Relaxed structures from a DFT study of interstitial H in amorphous Ga2O3

They can include metastable forms and reference structures, such as a clean host or a free molecule. Learned potentials proposed many of the starting structures, and made any amorphous part.

A periodic cell (72 Ga, 1 H and 108 O atoms, charge +1), relaxed in r2SCAN:
181
Lattice="12.9577 0 0 0 12.9577 0 0 0 12.9577" pbc="T T T"
O 3.484 0.483 0.02
Ga 9.067 2.11 0.089
O 11.733 12.354 0.168
O 1.532 5.29 0.335
O 8.033 7.193 0.258
O 10.381 9.11 0.376
Ga 8 11.928 0.381
O 4.898 10.928 0.6
Ga 3.921 2.126 0.692
O 2.279 2.921 0.748
O 10.567 3.044 0.736
O 0.097 7.773 0.721
O 2.883 8.134 0.68
Ga 0.565 12.001 0.68
O 9.151 0.499 0.836
O 8.041 3.43 0.889
Ga 6.248 3.824 0.855
Ga 9.61 4.712 0.941
O 11.417 5.562 0.935
O 5.771 8.284 0.932
Ga 1.393 8.747 1.557
O 6.212 5.493 1.654
O 0.935 10.464 1.654
Ga 10.632 12.524 1.701
O 6.84 12.337 1.832
Ga 4.287 8.293 1.929
O 9.185 11.233 1.869
O 5.238 2.517 2.001
Ga 1.546 4.255 1.965
Ga 12.327 6.667 2.058
Ga 8.032 7.094 2.088
Ga 10.336 9.638 2.24
O 0.677 12.849 2.297
Ga 11.342 2.863 2.369
O 9.167 5.66 2.419
Ga 5.401 11.249 2.382
O 0.236 2.935 2.495
O 11.492 11.09 2.711
O 11.074 1.043 2.799
O 8.932 8.578 2.813
O 0.792 5.855 2.896
O 11.647 8.146 2.972
O 4.355 9.797 3.01
O 4.544 12.802 2.995
O 4.109 6.868 3.065
Ga 5.746 1.265 3.219
O 2.895 4.427 3.226
Ga 8.082 12.185 3.239
O 1.903 8.372 3.338
Ga 0.335 11.227 3.343
Ga 0.61 1.364 3.352
Ga 5.686 5.939 3.368
O 7.121 7.037 3.7
O 7.468 1.107 3.782
O 10.828 3.821 3.754
Ga 2.374 6.431 3.76
H 7.905 3.173 3.875
O 6.868 11.023 4.04
O 2.306 1.487 4.082
O 2.142 11.383 4.104
Ga 9.52 4.932 4.167
Ga 2.902 9.696 4.17
O 7.865 4.035 4.324
Ga 3.237 12.851 4.287
Ga 3.343 3.065 4.368
Ga 10.831 0.637 4.616
Ga 8.731 7.969 4.591
O 9.335 12.52 4.577
O 4.847 1.991 4.743
Ga 11.798 8.65 4.715
O 12.692 0.503 4.819
O 5.293 4.884 4.82
O 12.942 10.113 4.836
O 9.758 6.488 5.112
O 10.102 9.325 5.09
Ga 8.216 1.074 5.533
O 2.661 6.631 5.559
Ga 7.366 10.61 5.725
O 9.948 1.701 5.836
Ga 6.65 4.028 5.811
O 4.263 12.585 5.818
O 2.862 3.835 5.931
O 7.647 8.686 5.857
O 3.574 9.53 5.859
Ga 4.014 5.458 6.133
Ga 5.492 1.077 6.349
O 6.967 2.302 6.329
O 12.775 2.848 6.309
O 11.9 7.77 6.309
O 7.024 12.795 6.503
Ga 0.407 1.047 6.555
O 10.221 4.376 6.557
Ga 11.008 6.08 6.647
Ga 0.459 10.497 6.606
Ga 4.393 10.965 6.666
O 4.841 7.136 6.794
Ga 6.242 8.281 6.945
Ga 10.181 9.833 6.852
O 5.993 10.185 6.93
O 8.765 11.021 6.885
O 1.198 12.137 6.868
O 12.822 5.63 7.094
Ga 3.143 8.064 7.069
O 1.352 8.954 7.062
Ga 10.995 2.678 7.181
O 7.351 5.048 7.155
O 11.68 10.843 7.331
O 2.067 1.507 7.372
O 4.836 4.265 7.375
Ga 3.323 2.98 7.542
Ga 0.444 7.353 7.492
O 11.868 0.842 7.644
Ga 0.505 4.003 7.603
O 4.596 1.559 7.911
Ga 9.022 4.708 8.058
Ga 7.949 12.24 8.066
Ga 2.429 12.815 8.112
O 2.201 6.873 8.228
O 3.761 11.542 8.286
O 10.219 6.192 8.412
O 9.84 8.895 8.37
Ga 11.291 12.303 8.439
O 9.521 2.872 8.458
O 2.14 4.113 8.487
Ga 6.133 4.694 8.672
O 6.919 8.001 8.662
O 12.22 3.306 8.82
O 4.181 8.752 8.792
O 9.546 12.936 8.859
O 12.572 7.918 9.088
Ga 8.255 9.134 9.299
O 7.058 0.525 9.391
O 7.577 10.86 9.388
O 7.846 4.924 9.534
Ga 2.735 5.643 9.523
Ga 10.72 7.593 9.543
Ga 5.436 1.499 9.608
O 4.817 5.875 9.628
Ga 5.382 7.658 9.693
Ga 3.687 10.29 9.66
O 1.628 12.708 9.736
Ga 9.439 1.671 9.785
O 1.874 9.949 9.839
O 5.599 3.321 9.906
O 11.908 11.746 10.124
Ga 0.969 8.361 10.272
Ga 12.533 2.562 10.433
O 4.222 0.527 10.599
Ga 0.708 11.216 10.582
O 9.201 8.387 10.702
Ga 7.567 12.171 10.678
O 11.069 1.407 10.799
O 2.038 6.989 10.887
O 2.944 4.425 10.965
O 4.739 10.689 11.092
O 1.235 2.075 11.208
Ga 8.156 4.333 11.2
Ga 2.391 0.61 11.264
O 8.549 2.443 11.266
Ga 4.822 4.482 11.313
O 11.487 7.069 11.301
O 5.976 8.082 11.36
O 12.718 4.099 11.526
O 0.039 9.519 11.472
Ga 10.936 12.592 11.472
O 9.183 12.094 11.591
O 6.647 5.01 12.012
O 9.679 4.978 12.023
Ga 11.53 5.375 12.032
Ga 1.607 3.754 12.096
O 1.419 12.076 12.083
O 6.624 12.689 12.133
Ga 4.785 12.307 12.186
Ga 8.748 8.721 12.445
O 4.41 6.008 12.491
Ga 11.87 8.492 12.451
Ga 5.725 9.627 12.465
O 5.032 3.117 12.576
Ga 2.682 6.561 12.593
O 7.566 10.148 12.587
Ga 6.14 6.719 12.808

A periodic cell (72 Ga, 1 H and 108 O atoms, charge +1), relaxed in HSE06:
181
Lattice="12.9577 0 0 0 12.9577 0 0 0 12.9577" pbc="T T T"
O 3.495 0.486 0.003
Ga 9.066 2.111 0.096
O 11.728 12.352 0.176
O 1.551 5.288 0.337
O 8.025 7.21 0.262
O 10.379 9.103 0.373
Ga 8.002 11.925 0.379
O 4.898 10.928 0.584
Ga 3.925 2.126 0.679
O 2.287 2.924 0.744
O 0.09 7.779 0.731
O 2.88 8.125 0.679
Ga 0.554 11.996 0.689
O 9.15 0.498 0.834
O 10.557 3.046 0.754
O 8.037 3.435 0.87
Ga 6.246 3.827 0.853
Ga 9.611 4.71 0.939
O 11.415 5.571 0.936
O 5.759 8.284 0.918
Ga 1.397 8.743 1.554
O 6.198 5.487 1.651
O 0.938 10.459 1.651
Ga 10.629 12.524 1.707
O 6.843 12.315 1.829
Ga 4.284 8.286 1.922
O 9.19 11.237 1.87
O 5.249 2.497 1.979
Ga 1.556 4.249 1.963
Ga 12.334 6.663 2.063
Ga 8.042 7.112 2.086
Ga 10.339 9.637 2.232
O 0.663 12.835 2.309
Ga 11.355 2.863 2.372
O 9.155 5.664 2.403
Ga 5.392 11.248 2.361
O 0.246 2.922 2.492
O 11.495 11.079 2.702
O 11.073 1.046 2.801
O 8.947 8.578 2.826
O 0.804 5.853 2.889
O 11.648 8.133 2.981
O 4.36 9.793 2.997
O 4.546 12.793 2.994
O 4.11 6.864 3.059
Ga 5.74 1.26 3.212
O 2.896 4.415 3.229
Ga 8.078 12.178 3.238
O 1.917 8.372 3.33
Ga 0.338 11.206 3.337
Ga 0.612 1.353 3.354
Ga 5.69 5.946 3.362
O 10.846 3.858 3.729
O 7.123 7.046 3.684
O 7.459 1.096 3.772
Ga 2.38 6.425 3.757
H 7.916 3.18 3.873
O 6.874 11.025 4.047
O 2.306 1.474 4.075
Ga 9.527 4.95 4.142
O 2.146 11.375 4.099
Ga 2.915 9.695 4.162
O 7.889 4.036 4.323
Ga 3.241 12.844 4.283
Ga 3.333 3.051 4.367
Ga 10.827 0.648 4.616
Ga 8.73 7.967 4.601
O 9.336 12.532 4.565
O 4.835 1.977 4.726
Ga 11.796 8.645 4.718
O 12.683 0.536 4.828
O 5.318 4.9 4.825
O 12.933 10.114 4.839
O 9.748 6.483 5.116
O 10.106 9.308 5.116
Ga 8.21 1.074 5.519
O 2.673 6.62 5.552
Ga 7.361 10.609 5.726
O 9.938 1.708 5.827
Ga 6.672 4.04 5.803
O 7.632 8.69 5.849
O 4.265 12.582 5.814
O 2.883 3.828 5.927
O 3.563 9.534 5.857
Ga 4.028 5.456 6.13
Ga 5.49 1.083 6.339
O 6.957 2.307 6.293
O 12.768 2.855 6.343
O 11.926 7.732 6.284
O 7.028 12.814 6.509
Ga 0.397 1.056 6.567
O 10.226 4.378 6.576
Ga 0.447 10.493 6.609
Ga 11.013 6.073 6.657
Ga 4.382 10.967 6.665
O 4.84 7.151 6.785
Ga 6.234 8.295 6.949
Ga 10.169 9.85 6.861
O 5.983 10.194 6.923
O 8.755 11.031 6.883
O 1.174 12.135 6.875
O 12.814 5.625 7.144
Ga 3.14 8.059 7.06
O 1.345 8.955 7.066
Ga 10.987 2.677 7.178
O 7.354 5.029 7.17
O 11.671 10.844 7.341
O 2.063 1.499 7.377
O 4.827 4.281 7.386
Ga 3.32 2.983 7.54
Ga 0.444 7.351 7.5
O 11.851 0.838 7.638
Ga 0.491 4.001 7.645
O 4.602 1.576 7.898
Ga 9.027 4.707 8.068
Ga 7.946 12.251 8.068
Ga 2.402 12.805 8.117
O 2.205 6.873 8.222
O 3.735 11.534 8.278
O 10.211 6.201 8.413
O 9.836 8.897 8.368
Ga 11.288 12.306 8.45
O 9.533 2.871 8.464
O 2.143 4.114 8.486
Ga 6.132 4.685 8.676
O 6.913 8.02 8.661
O 4.18 8.751 8.794
O 12.225 3.285 8.853
O 9.543 12.942 8.874
O 12.571 7.922 9.092
Ga 8.257 9.138 9.298
O 7.042 0.515 9.389
O 7.594 10.867 9.389
O 7.848 4.904 9.539
Ga 2.742 5.647 9.515
Ga 10.72 7.596 9.54
Ga 5.429 1.498 9.597
O 4.82 5.88 9.626
Ga 5.382 7.661 9.692
Ga 3.682 10.287 9.657
O 1.627 12.701 9.748
Ga 9.468 1.679 9.794
O 5.592 3.318 9.906
O 1.874 9.95 9.863
O 11.91 11.752 10.132
Ga 0.964 8.365 10.276
Ga 12.539 2.559 10.464
O 4.218 0.528 10.59
Ga 0.707 11.216 10.598
O 9.206 8.396 10.699
Ga 7.576 12.18 10.675
O 11.08 1.399 10.816
O 2.034 6.992 10.882
O 2.943 4.44 10.964
O 4.734 10.687 11.085
O 1.246 2.08 11.214
Ga 8.158 4.33 11.208
Ga 2.392 0.61 11.267
O 8.57 2.444 11.269
Ga 4.823 4.488 11.309
O 11.485 7.065 11.301
O 5.977 8.085 11.355
O 0.029 9.514 11.472
Ga 10.935 12.586 11.481
O 12.719 4.095 11.551
O 9.183 12.097 11.595
O 6.649 5.015 12.008
O 9.682 4.975 12.027
Ga 11.529 5.376 12.038
Ga 1.616 3.76 12.098
O 1.403 12.089 12.093
O 6.625 12.676 12.128
Ga 4.788 12.304 12.169
Ga 8.748 8.725 12.438
O 4.414 6.017 12.475
Ga 11.868 8.483 12.452
Ga 5.73 9.629 12.456
O 5.027 3.134 12.576
Ga 2.687 6.56 12.58
O 7.569 10.146 12.587
Ga 6.14 6.722 12.801

A periodic cell (72 Ga and 108 O atoms), relaxed in r2SCAN:
180
Lattice="12.9577 0 0 0 12.9577 0 0 0 12.9577" pbc="T T T"
Ga 9.085 2.141 0.09
O 8.029 7.241 0.224
O 11.739 12.379 0.167
O 1.538 5.293 0.318
O 10.4 9.134 0.353
Ga 8.02 11.938 0.364
O 4.861 10.948 0.556
Ga 3.935 2.151 0.677
O 2.284 2.93 0.736
O 0.112 7.782 0.718
O 2.899 8.127 0.703
Ga 0.567 12.003 0.676
O 9.152 0.526 0.831
O 10.571 3.073 0.76
O 8.052 3.489 0.81
Ga 6.26 3.85 0.884
Ga 9.625 4.756 0.917
O 11.448 5.581 0.898
O 5.781 8.316 0.927
O 6.216 5.527 1.647
Ga 1.406 8.747 1.571
O 0.946 10.469 1.654
Ga 10.636 12.568 1.703
O 9.217 11.252 1.839
O 6.851 12.263 1.805
O 5.249 2.531 1.991
Ga 1.549 4.267 1.956
Ga 4.316 8.26 1.954
Ga 12.329 6.666 2.059
Ga 8.024 7.17 2.056
Ga 10.362 9.67 2.221
O 9.193 5.772 2.34
Ga 5.371 11.259 2.333
O 0.697 12.864 2.282
Ga 11.335 2.927 2.411
O 0.241 2.952 2.49
O 11.514 11.128 2.704
O 11.089 1.091 2.807
O 8.951 8.63 2.8
O 0.824 5.881 2.877
O 11.674 8.172 2.952
O 4.358 9.806 2.986
O 4.553 12.822 2.967
O 4.164 6.848 3.098
Ga 5.754 1.3 3.223
O 2.9 4.432 3.219
Ga 8.075 12.14 3.239
Ga 0.61 1.378 3.338
O 1.933 8.376 3.345
Ga 0.355 11.252 3.342
Ga 5.775 5.896 3.409
O 10.909 4.056 3.689
O 7.109 7.141 3.667
O 7.437 0.977 3.771
Ga 2.417 6.425 3.758
O 6.89 10.968 4.045
O 2.302 1.502 4.075
Ga 9.411 4.948 4.083
O 2.163 11.407 4.094
O 7.787 4.198 4.16
Ga 2.918 9.717 4.162
Ga 3.261 12.882 4.275
Ga 3.343 3.083 4.377
Ga 10.843 0.603 4.609
Ga 8.741 7.984 4.572
O 9.364 12.493 4.55
O 4.824 1.982 4.729
Ga 11.805 8.664 4.699
O 12.707 0.489 4.805
O 0.002 10.124 4.824
O 5.28 4.879 4.863
O 9.771 6.506 5.074
O 10.116 9.354 5.069
Ga 8.212 1.141 5.47
O 2.667 6.633 5.566
Ga 6.832 4.085 5.662
Ga 7.399 10.61 5.728
O 9.959 1.716 5.786
O 4.282 12.604 5.808
O 2.838 3.837 5.934
O 7.697 8.686 5.89
O 3.583 9.55 5.852
Ga 4.022 5.461 6.155
Ga 5.513 1.121 6.337
O 6.978 2.35 6.274
O 12.759 2.844 6.294
O 11.898 7.795 6.297
Ga 0.405 1.05 6.546
O 7.043 12.838 6.497
O 10.204 4.379 6.572
Ga 10.978 6.092 6.593
Ga 0.47 10.498 6.598
Ga 4.418 10.984 6.646
O 4.855 7.162 6.784
Ga 10.194 9.842 6.834
Ga 6.26 8.291 6.94
O 6.012 10.196 6.924
O 8.788 11.044 6.884
O 1.201 12.14 6.864
O 1.361 8.954 7.049
O 12.8 5.64 7.054
Ga 3.152 8.068 7.053
Ga 10.97 2.682 7.159
O 7.316 5.028 7.167
O 11.695 10.846 7.327
O 2.058 1.511 7.378
O 4.686 4.349 7.511
Ga 0.444 7.351 7.467
O 11.857 0.838 7.62
Ga 3.286 3.005 7.56
Ga 0.464 4.017 7.586
O 4.604 1.594 7.894
Ga 7.962 12.276 8.046
Ga 9.012 4.718 8.058
Ga 2.435 12.818 8.101
O 2.204 6.874 8.219
O 3.772 11.553 8.266
O 9.494 2.859 8.435
O 10.212 6.217 8.385
O 9.853 8.918 8.358
Ga 11.295 12.304 8.435
O 2.064 4.105 8.514
Ga 6.124 4.687 8.658
O 6.926 8.022 8.664
O 12.183 3.306 8.803
O 4.183 8.76 8.78
O 9.557 12.941 8.867
O 12.583 7.925 9.066
Ga 8.266 9.158 9.281
O 7.068 0.544 9.382
O 7.588 10.884 9.369
O 7.851 4.933 9.534
Ga 2.747 5.634 9.502
Ga 10.727 7.605 9.518
Ga 5.445 1.519 9.588
Ga 3.697 10.302 9.638
O 4.825 5.897 9.662
Ga 5.385 7.672 9.687
O 1.639 12.707 9.73
Ga 9.446 1.683 9.781
O 1.883 9.956 9.824
O 5.633 3.327 9.917
O 11.918 11.756 10.122
Ga 0.981 8.362 10.25
Ga 12.541 2.576 10.412
O 4.224 0.543 10.571
Ga 0.718 11.218 10.579
O 9.217 8.413 10.683
Ga 7.576 12.186 10.665
O 11.083 1.418 10.792
O 2.043 6.992 10.879
O 2.967 4.423 10.95
O 4.76 10.715 11.053
O 1.239 2.084 11.192
Ga 8.156 4.345 11.204
Ga 2.396 0.622 11.254
O 8.569 2.454 11.261
Ga 4.845 4.516 11.311
O 11.502 7.086 11.277
O 5.959 8.109 11.355
O 12.738 4.117 11.492
O 0.054 9.523 11.456
Ga 10.946 12.608 11.468
O 9.192 12.107 11.586
O 9.702 4.993 11.992
O 6.65 5.059 11.987
Ga 11.548 5.39 12.003
Ga 1.622 3.765 12.079
O 1.424 12.084 12.079
O 6.632 12.711 12.118
Ga 4.794 12.331 12.15
Ga 11.889 8.494 12.443
Ga 8.762 8.755 12.421
O 4.409 6.027 12.502
Ga 5.722 9.65 12.451
O 5.053 3.154 12.581
Ga 2.683 6.578 12.589
O 7.568 10.171 12.555
Ga 6.14 6.745 12.799
O 3.495 0.51 12.952

A periodic cell (72 Ga, 1 H and 108 O atoms, charge -1), relaxed in r2SCAN:
181
Lattice="12.9577 0 0 0 12.9577 0 0 0 12.9577" pbc="T T T"
O 3.462 0.492 0.025
Ga 9.155 2.083 0.054
O 8.032 7.137 0.226
O 11.724 12.418 0.198
O 1.484 5.344 0.288
O 10.412 8.922 0.28
O 8.091 3.603 0.431
Ga 8.089 11.885 0.367
O 4.939 10.935 0.61
O 2.12 2.957 0.692
O 10.59 3.108 0.707
O 0.145 7.82 0.655
O 2.925 8.157 0.651
Ga 0.536 12.029 0.661
Ga 3.727 2.118 0.826
Ga 9.642 4.788 0.829
O 11.403 5.643 0.847
O 9.142 0.551 0.95
O 5.81 8.265 0.919
Ga 6.373 3.689 1.145
Ga 1.435 8.775 1.522
O 9.319 11.067 1.544
O 1.091 10.507 1.587
O 6.231 5.433 1.695
O 6.947 12.245 1.85
Ga 1.507 4.338 1.941
Ga 4.319 8.305 1.911
Ga 10.583 12.478 1.855
Ga 12.327 6.734 1.974
Ga 8.038 7.075 2.065
Ga 10.378 9.595 2.098
H 6.695 2.49 2.196
Ga 11.381 2.94 2.334
O 0.825 12.857 2.27
O 9.089 5.56 2.382
Ga 5.45 11.256 2.399
O 4.308 2.466 2.521
O 11.637 10.985 2.544
O 0.255 3.049 2.576
O 11.387 1.114 2.704
O 8.981 8.53 2.767
O 0.732 5.931 2.863
O 11.654 8.175 2.906
O 4.404 9.796 3.006
O 4.127 6.919 3.085
O 4.655 12.793 3.089
O 2.8 4.57 3.244
Ga 0.557 1.367 3.309
Ga 5.688 1.43 3.297
O 1.922 8.389 3.31
Ga 0.411 11.217 3.281
Ga 5.684 5.972 3.377
Ga 8.002 12.28 3.367
Ga 2.355 6.438 3.746
O 7.143 7.043 3.692
O 10.63 3.655 3.76
O 9.75 12.426 3.777
O 7.382 0.993 4.018
O 6.92 10.969 4.078
O 2.175 11.364 4.077
O 2.236 1.473 4.16
Ga 3.387 3.033 4.182
Ga 9.378 4.864 4.156
Ga 2.945 9.691 4.162
Ga 3.227 12.867 4.271
Ga 10.863 0.711 4.498
O 7.899 3.847 4.627
Ga 8.771 7.981 4.565
Ga 11.827 8.673 4.649
O 12.691 0.469 4.813
O 5.288 4.917 4.809
O 0.002 10.132 4.8
O 4.914 2.019 4.919
O 9.756 6.444 5.049
O 10.137 9.319 5.058
Ga 8.259 2.107 5.232
O 2.615 6.642 5.56
O 9.938 1.619 5.775
O 2.929 3.799 5.828
Ga 7.294 10.641 5.81
O 7.727 8.672 5.889
O 3.579 9.544 5.859
O 4.131 12.591 5.864
Ga 6.522 4.082 5.974
Ga 3.966 5.437 6.091
O 11.957 7.685 6.173
O 12.796 2.839 6.268
Ga 5.554 1.009 6.395
Ga 0.433 1.028 6.504
O 6.977 2.329 6.562
O 10.222 4.333 6.551
Ga 11.007 6.041 6.569
Ga 0.475 10.505 6.569
Ga 4.456 10.979 6.661
O 8.82 11.168 6.745
O 6.696 12.532 6.676
O 4.828 7.101 6.758
Ga 10.159 9.899 6.79
Ga 6.3 8.153 6.903
O 5.956 10.016 6.936
O 1.21 12.136 6.869
O 1.352 8.952 7.019
O 12.822 5.592 7.081
Ga 3.16 8.081 7.062
Ga 11.045 2.66 7.168
O 7.33 5.15 7.244
O 4.903 4.239 7.343
O 11.69 10.851 7.297
O 2.055 1.523 7.366
Ga 3.363 2.945 7.446
Ga 0.462 7.325 7.396
O 11.882 0.847 7.607
Ga 0.562 3.983 7.562
O 4.579 1.53 7.938
Ga 7.944 12.32 8.008
Ga 9.019 4.684 8.069
Ga 2.498 12.825 8.055
O 2.193 6.895 8.23
O 10.205 6.201 8.339
O 9.831 8.931 8.296
O 3.817 11.544 8.288
O 9.583 2.837 8.419
O 2.221 4.134 8.407
Ga 11.302 12.308 8.411
O 6.932 7.968 8.661
O 12.282 3.295 8.782
Ga 6.125 4.678 8.776
O 4.166 8.745 8.785
O 9.56 12.927 8.829
O 12.573 7.942 8.975
Ga 8.258 9.139 9.255
O 7.632 10.882 9.335
O 7.09 0.558 9.416
Ga 10.733 7.601 9.449
Ga 2.81 5.633 9.496
Ga 5.441 1.482 9.611
O 7.872 4.711 9.57
O 4.793 5.897 9.56
Ga 3.712 10.299 9.649
Ga 5.374 7.656 9.663
O 1.689 12.695 9.692
Ga 9.467 1.645 9.751
O 1.896 9.952 9.774
O 5.52 3.292 10.004
Ga 1.003 8.342 10.146
O 11.924 11.757 10.098
Ga 12.57 2.528 10.383
Ga 0.732 11.217 10.53
O 4.254 0.507 10.634
O 9.219 8.347 10.627
Ga 7.597 12.169 10.662
O 11.12 1.393 10.759
O 2.062 6.987 10.846
O 2.981 4.4 10.97
O 1.272 2.079 11.141
O 4.73 10.69 11.106
Ga 2.403 0.597 11.241
O 8.613 2.352 11.236
O 11.574 7.052 11.172
Ga 8.121 4.248 11.314
O 5.904 8.068 11.35
O 0.063 9.504 11.361
O 12.722 4.084 11.471
Ga 4.82 4.373 11.506
Ga 10.986 12.598 11.489
O 9.209 12.167 11.59
O 6.565 5.104 11.845
O 9.721 5.027 11.9
Ga 11.547 5.383 11.931
Ga 1.578 3.784 12.049
O 1.384 12.096 12.043
O 6.659 12.644 12.143
Ga 4.807 12.323 12.206
Ga 11.923 8.461 12.339
Ga 8.756 8.657 12.381
Ga 5.745 9.63 12.446
O 7.587 10.101 12.459
O 4.367 5.968 12.579
Ga 2.667 6.591 12.571
Ga 6.114 6.694 12.764
O 5.065 3.093 12.908

A periodic cell (72 Ga, 1 H and 108 O atoms, charge -1), relaxed in HSE06:
181
Lattice="12.9577 0 0 0 12.9577 0 0 0 12.9577" pbc="T T T"
O 3.473 0.497 0.007
Ga 9.15 2.087 0.067
O 8.021 7.161 0.229
O 11.716 12.417 0.205
O 1.502 5.343 0.286
O 10.407 8.924 0.281
O 8.087 3.602 0.428
Ga 8.09 11.881 0.362
O 2.917 8.149 0.647
O 4.938 10.936 0.596
O 2.136 2.964 0.679
O 10.574 3.106 0.743
O 0.135 7.818 0.669
Ga 0.52 12.02 0.671
Ga 3.733 2.119 0.813
Ga 9.645 4.783 0.841
O 9.139 0.547 0.945
O 11.403 5.646 0.853
O 5.792 8.267 0.9
Ga 6.371 3.698 1.139
Ga 1.434 8.767 1.519
O 9.322 11.069 1.538
O 1.075 10.495 1.586
O 6.221 5.436 1.688
O 6.949 12.226 1.842
Ga 1.519 4.328 1.935
Ga 4.313 8.296 1.901
Ga 10.577 12.48 1.859
Ga 12.331 6.723 1.988
Ga 8.043 7.097 2.063
Ga 10.377 9.597 2.097
H 6.697 2.511 2.199
O 0.794 12.84 2.282
Ga 11.397 2.95 2.354
O 9.066 5.569 2.372
Ga 5.445 11.251 2.381
O 4.309 2.442 2.51
O 11.63 10.98 2.549
O 0.275 3.022 2.555
O 11.363 1.127 2.722
O 8.992 8.535 2.78
O 0.75 5.922 2.853
O 11.654 8.161 2.918
O 4.408 9.788 2.992
O 4.128 6.909 3.07
O 4.656 12.779 3.082
O 2.806 4.552 3.24
Ga 0.564 1.357 3.315
Ga 5.683 1.413 3.288
O 1.935 8.383 3.299
Ga 0.409 11.196 3.28
Ga 5.692 5.978 3.368
Ga 8 12.279 3.356
O 10.731 3.8 3.74
Ga 2.366 6.422 3.74
O 7.136 7.064 3.674
O 9.745 12.417 3.779
O 7.39 1.004 3.981
O 2.244 1.456 4.147
Ga 9.387 4.891 4.143
Ga 2.952 9.685 4.147
O 6.921 10.986 4.083
O 2.179 11.354 4.067
Ga 3.39 3.013 4.172
Ga 3.236 12.855 4.269
Ga 10.866 0.686 4.504
O 7.932 3.854 4.622
Ga 8.76 7.99 4.577
Ga 11.822 8.663 4.657
O 12.691 0.486 4.82
O 5.321 4.93 4.811
O 12.954 10.125 4.805
O 4.908 1.989 4.902
O 9.731 6.454 5.069
O 10.142 9.305 5.084
Ga 8.254 2.107 5.209
O 2.637 6.624 5.548
O 9.944 1.649 5.733
O 2.961 3.785 5.816
Ga 7.282 10.673 5.815
O 7.703 8.698 5.877
O 3.56 9.532 5.851
O 4.141 12.574 5.855
Ga 6.55 4.095 5.969
Ga 3.989 5.428 6.083
O 11.978 7.652 6.157
O 12.799 2.843 6.296
Ga 5.554 1.007 6.388
Ga 0.426 1.032 6.515
O 6.973 2.335 6.526
O 10.231 4.337 6.572
Ga 11.008 6.038 6.579
Ga 0.461 10.494 6.575
O 4.833 7.114 6.75
Ga 4.416 10.967 6.661
O 6.724 12.556 6.666
Ga 10.146 9.908 6.802
O 8.813 11.171 6.758
Ga 6.285 8.188 6.902
O 5.937 10.044 6.926
O 1.187 12.127 6.878
Ga 3.155 8.062 7.048
O 1.343 8.948 7.031
O 12.813 5.59 7.126
Ga 11.044 2.663 7.163
O 4.91 4.248 7.341
O 7.342 5.131 7.261
O 11.68 10.849 7.31
O 2.058 1.507 7.366
Ga 3.365 2.941 7.435
Ga 0.458 7.321 7.414
O 11.861 0.839 7.592
Ga 0.554 3.983 7.593
O 4.591 1.545 7.925
Ga 7.943 12.329 8.018
Ga 9.028 4.682 8.082
Ga 2.461 12.81 8.07
O 2.199 6.881 8.215
O 10.201 6.206 8.346
O 9.828 8.929 8.299
O 3.779 11.532 8.284
O 9.595 2.833 8.422
O 2.229 4.128 8.399
Ga 11.298 12.31 8.42
O 6.924 7.997 8.653
O 12.291 3.272 8.804
Ga 6.128 4.671 8.776
O 4.16 8.743 8.784
O 9.558 12.935 8.844
O 12.571 7.94 8.989
Ga 8.259 9.146 9.255
O 7.644 10.89 9.341
O 7.073 0.552 9.415
Ga 2.821 5.632 9.484
O 4.801 5.901 9.55
Ga 10.729 7.601 9.454
Ga 5.431 1.481 9.604
O 7.876 4.695 9.578
Ga 3.702 10.29 9.648
Ga 5.374 7.66 9.655
O 1.675 12.691 9.71
Ga 9.495 1.655 9.761
O 1.89 9.951 9.808
O 5.516 3.291 10.002
O 11.922 11.761 10.107
Ga 0.992 8.347 10.164
Ga 12.576 2.528 10.409
O 4.245 0.507 10.623
O 9.22 8.357 10.626
Ga 0.725 11.216 10.551
Ga 7.601 12.181 10.66
O 11.132 1.387 10.773
O 2.058 6.99 10.839
O 2.983 4.412 10.964
O 1.281 2.085 11.145
O 4.721 10.687 11.1
Ga 2.4 0.598 11.248
O 8.636 2.355 11.242
O 11.566 7.048 11.18
Ga 8.127 4.247 11.323
O 5.906 8.072 11.339
O 0.046 9.5 11.372
O 12.721 4.083 11.489
Ga 4.824 4.377 11.501
Ga 10.981 12.594 11.497
O 9.206 12.17 11.592
O 6.569 5.105 11.844
O 9.724 5.021 11.918
Ga 11.546 5.383 11.943
Ga 1.587 3.792 12.045
O 1.366 12.106 12.057
O 6.656 12.637 12.137
Ga 4.807 12.319 12.192
Ga 11.917 8.45 12.35
Ga 8.755 8.665 12.377
Ga 5.745 9.631 12.436
O 7.585 10.101 12.457
O 4.372 5.976 12.555
Ga 2.673 6.589 12.556
Ga 6.115 6.701 12.752
O 5.064 3.103 12.905
